Relaxed structures: amorphous Ge37Sb7S43Se13

A learned potential made each cell by melting and quenching, and DFT then relaxed it at 0 K.

A cell of the glass, with its volume free (Ge36S42Sb6Se13), relaxed in r2SCAN+rVV10:
97
Lattice="13.5356 0 0 0 13.5356 0 0 0 13.5356" pbc="T T T"
S 4.749 13.368 0.131
Se 12.625 0.881 0.405
Sb 2.855 1.217 0.947
Se 3.062 10.454 0.895
S 12.217 9.183 1.1
Sb 8.861 7.236 1.229
S 10.498 3.569 1.464
Ge 8.259 3.589 1.62
Ge 7.549 9.54 1.717
S 9.191 11.136 1.74
Ge 2.823 5.158 1.756
Ge 8.028 1.156 1.922
Ge 5.798 0.004 2.065
Se 0.848 3.64 2.162
S 1.572 13.08 2.287
S 1.554 7.023 2.532
Ge 2.912 8.743 2.515
Ge 10.87 10.058 2.715
S 4.97 7.837 3.054
S 4.268 1.321 3.219
S 9.438 0.5 3.473
S 7.821 4.774 3.467
S 5.247 11.821 3.548
S 3.99 4.524 3.762
Se 12.297 11.604 3.783
Ge 3.161 12.847 3.837
S 11.616 5.577 3.919
Ge 6.344 9.605 3.993
Ge 13.188 3.999 4.135
S 10.022 8.551 4.17
S 2.377 9.938 4.305
S 12.45 1.95 4.609
Ge 9.756 4.461 4.626
Ge 0.283 8.767 4.659
Ge 4.102 6.43 4.79
Ge 10.215 2.012 5.112
Ge 1.977 7.169 5.855
S 0.868 4.827 6.025
Ge 11.74 10.953 6.001
Se 2.386 12.676 6.018
Se 7.785 12.839 6.18
Ge 2.037 1.585 6.258
S 9.204 5.931 6.277
Se 5.923 6.378 6.294
Sb 9.302 9.83 6.277
S 13.341 9.65 6.791
S 11.93 12.893 7.122
S 4.169 2.063 7.329
Ge 9.358 0.921 7.372
Sb 12.437 5.792 7.385
S 5.007 10.535 7.438
Se 7.505 2.761 7.462
Se 11.334 3.423 7.729
Ge 9.158 4.402 7.89
S 2.711 7.584 7.985
Ge 6.301 12.337 7.965
Ge 4.762 6.724 8.324
S 10.137 8.442 8.262
S 0.947 1.489 8.393
Ge 2.651 3.643 8.641
Ge 4.633 0.475 8.866
Ge 12.209 11.953 9.13
S 4.968 4.718 9.364
S 0.997 11.596 9.381
Ge 5.656 9.913 9.479
Se 0.154 5.217 9.611
Ge 2.201 0.108 9.661
Ge 7.723 1.415 9.741
S 6.203 7.794 9.691
Ge 11.319 9.657 9.701
S 7.349 11.361 9.723
S 8.774 5.403 9.792
S 13.333 8.837 10.255
S 11.497 13.463 10.537
S 5.574 1.521 10.573
S 2.5 3.006 10.886
S 3.969 10.402 10.895
Ge 8.596 3.466 11.001
Ge 13.089 6.816 11.233
S 10.806 3.094 11.433
Ge 3.824 4.751 11.416
Ge 2.842 7.085 11.451
S 10.038 9.954 11.544
S 1.779 0.077 11.887
Sb 0.971 11.206 11.901
S 11.091 6.534 12.103
Sb 11.762 12.245 12.703
S 1.004 6.64 12.839
S 7.602 6.627 12.779
Ge 4.618 9.531 12.886
Ge 7.417 4.406 12.991
Se 8.74 0.6 13.204
Se 5.17 3.739 13.204
S 4.388 7.376 13.172
Ge 10.62 8.438 13.177
Se 6.775 10.436 13.166
Ge 10.666 2.037 13.376

A cell of the glass, with its volume free (Ge37S43Sb8Se13), relaxed in r2SCAN+rVV10:
101
Lattice="13.816 0 0 0 13.816 0 0 0 13.816" pbc="T T T"
Ge 5.694 3.763 0.034
S 9.391 8.988 0.085
Ge 8.89 11.302 0.091
Ge 4.418 13.013 0.082
Se 2.162 0.066 0.243
S 6.115 0.743 0.166
Ge 11.915 8.965 0.211
S 12.822 12.088 0.374
Se 9.447 3.597 0.584
S 3.358 3.702 0.874
Sb 4.94 8.824 0.852
Ge 0.591 6.069 0.961
Ge 9.712 1.293 1.164
S 0.792 8.361 1.513
Sb 7.491 13.801 2.078
Sb 4.671 11.423 2.293
S 9.77 11.56 2.289
Ge 11.774 12.574 2.258
S 6.225 3.992 2.524
S 11.393 0.924 2.648
Ge 8.531 4.283 2.623
S 4.053 7.516 2.763
S 0.737 2.399 2.934
Ge 2.935 2.856 2.944
S 2.366 10.955 2.85
S 13.07 5.443 3.111
S 8.727 6.396 3.054
Se 11.382 8.722 3.16
Se 4.172 0.968 3.527
Ge 6.408 1.978 3.668
Sb 1.359 13.045 3.669
S 7.029 9.348 3.809
S 13.022 11.834 3.966
S 9.403 2.969 4.172
Ge 0.693 4.14 4.326
S 2.875 4.611 4.345
Ge 12.538 7.197 4.465
Ge 5.261 8.151 4.491
Ge 10.598 10.277 4.991
Se 0.874 8.023 5.159
Ge 8.347 6.244 5.352
Ge 8.571 8.759 5.436
S 5.918 6.361 5.654
S 6.329 2.727 5.764
S 11.268 6.152 5.96
S 3.977 9.298 6.028
Ge 8.381 3.691 6.135
Ge 5.724 11.047 6.078
S 13.715 3.924 6.384
Se 8.041 12.922 6.364
S 13.468 0.263 6.545
Ge 0.241 10.207 6.479
Sb 1.837 12.872 6.591
S 11.845 9.517 6.92
S 2.841 1.408 7.111
S 7.33 9.556 7.235
Ge 0.737 2.034 7.344
Sb 10.467 12.78 7.26
Ge 0.717 7.253 7.598
Ge 10.437 3.138 7.826
Ge 6.228 7.557 7.816
S 2.734 6.291 7.889
Ge 11.9 7.19 7.961
S 4.938 11.973 8.151
S 8.222 6.684 8.401
Ge 3.758 8.321 8.393
S 1.069 9.366 8.474
Ge 6.859 13.091 8.451
S 10.278 0.94 8.732
Ge 7.3 4.531 8.659
S 6.541 1.385 8.961
S 13.802 2.22 9.416
Ge 10.118 11.261 9.503
Ge 3.743 0.302 9.898
Se 9.3 3.808 9.922
Ge 10.377 8.722 9.922
S 5.572 5.17 10.141
S 1.682 12.963 10.212
S 12.796 5.443 10.289
Se 8.014 12.115 10.343
Ge 8.443 1.267 10.425
Sb 1.167 4.093 10.504
Se 11.957 12.309 10.688
Sb 2.948 10.989 10.828
S 6.461 8.663 11.317
Se 3.781 2.507 11.37
S 12.289 9.028 11.417
Ge 6.383 6.449 11.738
S 4.842 12.432 11.728
Ge 13.211 7.008 11.779
Ge 8.711 8.36 11.77
Se 1.799 7.056 12.029
S 8.534 6.149 12.237
Se 10.548 0.87 12.818
Se 0.249 3.136 12.762
Ge 10.984 12.341 12.847
S 1.668 10.741 12.915
Ge 2.371 2.206 13.176
S 5.053 6.053 13.484
S 12.203 6.441 13.727
Ge 2.305 8.775 13.747

A cell of the glass, with its volume free (Ge37S43Sb8Se13), relaxed in r2SCAN+rVV10:
101
Lattice="13.735 0 0 0 13.735 0 0 0 13.735" pbc="T T T"
S 10.204 5.083 0.06
Se 10.355 1.462 0.273
S 8.152 12.064 0.486
Se 3.391 2.17 0.633
S 13.388 6.729 0.579
Se 9.028 8.563 0.58
Ge 12.499 2.871 0.826
S 7.248 6.051 1.437
S 13.47 0.912 1.583
Ge 5.107 6.973 1.647
S 0.928 11.202 1.554
Ge 2.004 5.586 1.678
Ge 2.563 9.65 1.651
Ge 5.346 3.506 1.81
Ge 12.022 8.161 1.944
S 4.481 10.918 1.901
Ge 8.418 1.385 2.022
Ge 1.613 1.907 2.202
Sb 4.754 0.169 2.702
S 8.75 3.564 2.823
Ge 11.042 3.836 2.813
S 0.878 3.936 2.86
S 4.155 5.184 2.914
S 11.041 6.197 3.047
Se 11.401 11.868 3.197
Ge 2.272 7.682 3.304
S 2.504 0.487 3.751
S 5.675 2.266 3.848
Se 13.714 8.489 3.914
Sb 0.099 11.212 3.854
Ge 4.88 10.707 4.099
S 9.12 0.474 4.176
S 6.173 8.938 4.419
S 5.835 12.673 4.558
S 10.215 8.921 4.891
S 11.142 3.426 5.087
Ge 11.075 13.363 5.069
Ge 8.729 2.632 5.238
Ge 10.606 6.695 5.256
Se 2.88 10.786 5.324
Se 8.366 5.823 5.398
Sb 12.838 1.665 5.551
Sb 3.755 2.927 5.563
S 0.855 5.487 5.909
Ge 2.829 8.39 5.998
Se 4.847 5.058 6.64
Ge 12.73 6.548 6.747
Ge 6.51 9.261 6.684
Ge 7.228 11.745 6.916
Ge 10.641 9.515 6.986
S 4.969 1.531 7.206
Ge 0.381 8.64 7.191
S 12.656 10.444 7.212
Sb 7.698 6.996 7.614
Ge 10.969 12.946 7.599
S 9.482 1.059 7.679
S 4.539 8.655 7.658
Ge 11.47 2.575 7.848
S 1.722 2.775 7.802
S 9.385 11.149 7.877
Ge 1.187 5.025 8.13
Ge 5.448 3.434 8.284
Se 10.14 7.678 8.391
S 12.663 5.183 8.574
S 0.444 13.343 8.684
S 7.56 3.714 8.813
S 6.37 12.272 9.094
S 2.863 11.009 9.193
S 0.571 8.328 9.406
Ge 12.838 1.25 9.625
Ge 2.398 6.889 9.61
Ge 8.458 1.768 9.789
Ge 2.522 2.44 9.879
Ge 4.905 10.869 10.012
S 4.241 3.846 10.2
Ge 1.981 12.798 10.189
S 3.593 0.575 10.44
Se 5.491 8.662 10.54
S 10.234 3.244 10.595
Sb 12.544 11.685 11.032
S 11.494 0.158 11.107
Se 0.561 2.592 11.188
S 8.853 10.746 11.158
Se 7.884 6.389 11.325
S 11.545 7.52 11.443
S 1.231 6.286 11.675
Sb 7.507 12.673 11.839
S 0.955 12.341 12.094
Ge 12.67 5.447 12.172
S 5.093 11.723 12.204
Ge 0.242 8.288 12.523
Ge 9.468 3.262 12.656
Ge 9.742 7.003 12.652
S 7.224 3.075 12.842
Ge 2.651 4.469 13.069
Ge 6.798 5.274 13.149
S 4.627 5.93 13.133
Sb 5.391 9.344 13.072
S 2.921 9.185 13.162
Ge 9.588 10.633 13.272
Se 11.862 11.099 13.529

A cell of the glass, with its volume free (Ge37S43Sb6Se13), relaxed in r2SCAN+rVV10:
99
Lattice="13.8181 0 0 0 13.8181 0 0 0 13.8181" pbc="T T T"
Ge 1.8 9.601 0.215
S 9.461 3.75 0.277
Se 4.276 6.255 0.31
S 8.133 12.649 0.317
S 7.897 6.967 0.483
S 0.494 11.336 0.684
Ge 7.25 3.352 0.798
Ge 2.019 13.014 0.796
S 3.868 2.028 0.873
Ge 9.758 5.812 1.025
Ge 1.764 3.043 1.199
Ge 4.914 8.494 1.58
Se 0.478 0.906 1.849
S 2.514 8.589 2.108
Se 8.666 9.51 2.114
S 3.68 12.432 2.12
S 12.312 8.956 2.367
S 11.266 12.212 2.453
S 9.587 1.455 2.59
Sb 7.257 12.074 2.593
Ge 3.99 0.756 3.04
S 6.313 0.577 3.33
S 13.696 5.568 3.251
Ge 3.092 5.864 3.327
S 10.064 6.008 3.269
Ge 10.673 10.248 3.294
Ge 7.701 2.55 3.394
S 5.333 6.97 3.503
Ge 12.043 7.072 3.514
Ge 9.519 13.238 3.46
Ge 0.705 1.345 4.273
Se 4.325 3.908 4.34
Ge 1.811 9.497 4.294
S 12.571 2.426 4.573
Se 4.124 10.353 4.869
Se 0.989 12.914 4.983
Ge 13.276 4.482 5.233
Ge 2.555 2.704 5.267
S 2.399 7.306 5.308
Ge 4.489 8.108 5.289
S 12.284 7.914 5.545
S 8.699 7.502 5.72
S 7.348 10.505 5.847
Se 9.916 13.172 5.794
Ge 9.001 3.176 5.971
Sb 9.847 10.566 5.977
S 1.332 4.227 6.448
Ge 9.513 5.62 6.752
Ge 12.008 6.045 6.771
S 6.867 3.179 7.043
S 3.448 1.722 7.077
Ge 7.377 8.629 7.116
Sb 4.032 13.161 7.224
S 5.387 7.588 7.253
Ge 0.435 12.981 7.319
Se 12.606 11.288 7.376
S 13.26 1.039 7.826
S 10.022 2.294 7.952
S 2.146 12.422 8.627
Ge 7.977 2.167 8.696
S 1.073 8.573 8.674
Ge 1.056 2.477 8.806
Ge 13.236 7.009 8.772
S 8.931 5.985 8.876
Ge 6.734 5.148 9.032
S 7.741 9.527 9.126
S 12.758 3.701 9.218
Ge 13.226 9.974 9.232
Se 7.484 13.748 9.158
S 11.588 8.472 9.406
Ge 5.154 0.171 9.615
S 4.471 2.244 10.059
S 10.112 12.342 10.379
S 7.78 3.51 10.525
Ge 13.361 5.421 10.629
Ge 12.131 1.903 10.719
S 0.552 1.204 11.072
Sb 8.423 8.108 11.063
S 13.681 11.168 11.051
S 6.356 6.666 11.207
Se 1.786 4.719 11.294
Ge 10.006 0.481 11.659
Se 4.838 12.795 11.684
Ge 5.798 3.194 11.757
Ge 11.632 11.736 11.842
Ge 11.227 5.12 11.936
Sb 3.135 7.473 11.969
S 7.317 9.91 12.351
Sb 3.165 0.703 12.606
Ge 0.84 2.911 12.602
S 12.368 3.162 12.774
Se 3.765 9.918 12.792
S 0.897 7.877 12.937
S 10.919 9.989 13.055
S 11.767 13.56 13.063
S 6.76 1.676 13.185
Ge 6.483 5.475 13.265
Se 11.7 6.592 13.815
Ge 8.88 10.586 13.771

A cell of the glass, with its volume free (Ge37S43Sb8Se13), relaxed in r2SCAN+rVV10:
101
Lattice="13.8562 0 0 0 13.8562 0 0 0 13.8562" pbc="T T T"
Ge 2.23 2.996 0.266
S 2.887 11.371 0.305
Ge 8.371 4.767 0.427
Ge 4.676 9.819 0.364
Se 10.419 3.323 0.473
Se 2.549 6.92 0.711
Ge 9.029 1.441 0.857
S 8.916 10.414 1.364
S 10.313 13.622 1.53
Ge 11.03 9.272 1.636
S 4.585 0.35 1.809
S 6.743 7.361 1.811
S 12.87 6.067 2.197
Ge 3.325 12.42 2.19
S 7.474 1.844 2.35
Se 2.617 3.87 2.397
Se 0.997 9.214 2.521
Ge 6.719 13.459 2.455
Se 12.853 2.26 2.613
Ge 1.095 6.802 2.737
S 1.227 12.905 2.952
S 9.917 7.718 3.096
Ge 7.89 8.972 3.099
Ge 12.333 4.34 3.582
S 11.566 10.785 3.612
S 4.401 11.028 3.625
Ge 2.924 1.896 3.89
Sb 6.054 5.573 3.869
Se 9.935 4.145 3.983
S 4.311 7.273 4.111
Ge 13.378 9.643 4.271
Ge 0.472 2.193 4.517
Ge 2.479 6.071 4.754
Ge 8.846 12.749 4.939
S 6.537 13.844 4.984
Ge 10.471 8.913 5.063
Ge 1.2 12.856 5.181
S 13.559 4.195 5.432
S 7.542 6.777 5.45
S 12.595 7.946 5.381
Ge 4.992 12.299 5.368
Ge 3.193 3.748 5.533
S 13.578 0.485 5.891
Ge 9.093 5.214 5.965
S 9.833 0.66 6.055
S 5.363 4.213 6.13
Se 0.452 10.818 6.17
Ge 2.791 9.199 6.303
Se 3.171 13.493 6.352
S 1.744 7.162 6.559
S 5.649 10.805 6.888
S 10.41 6.66 7.061
S 9.091 11.263 7.064
S 2.444 3.542 7.682
Sb 10.887 12.957 7.662
Sb 8.466 3.333 7.856
Ge 4.327 5.216 8.172
Ge 7.195 11.721 8.24
S 10.902 3.235 8.281
Ge 4.045 1.784 8.486
Ge 11.378 5.383 8.628
S 2.771 9.203 8.657
S 7.244 13.776 9.035
S 13.456 5.484 9.231
Sb 2.17 11.469 9.268
S 5.287 3.519 9.584
S 6.628 6.816 9.733
S 7.227 10.128 9.82
Ge 9.422 13.663 9.807
Ge 8.133 5.171 9.923
Sb 0.102 7.907 10.002
S 4.296 12.339 10.173
S 10.144 6.348 10.317
S 2.607 1.44 10.381
Se 11.25 10.483 10.548
S 13.156 13.651 10.514
Ge 3.189 3.705 10.898
S 2.108 6.844 10.911
Sb 9.674 2.113 11.111
Ge 5.515 10.751 11.148
Se 1.191 10.417 11.451
Ge 13.025 11.655 11.542
Ge 9.603 12.044 11.687
S 7.483 4.32 11.932
S 4.385 9.023 11.923
Sb 5.682 6.198 11.961
Sb 12.314 1.476 12.192
Ge 11.227 5.533 12.331
Ge 3.711 0.593 12.522
Se 12.923 7.574 12.522
S 8.15 0.905 12.72
Ge 1.103 6.266 12.836
S 0.622 4.085 12.914
Ge 8.443 10.106 12.925
Se 4.388 3.118 13.073
Se 6.411 11.596 13.203
Ge 11.095 13.225 13.322
Ge 7.381 7.785 13.475
S 9.58 6.691 13.678
S 1.663 0.9 13.758
S 12.819 11.84 13.75
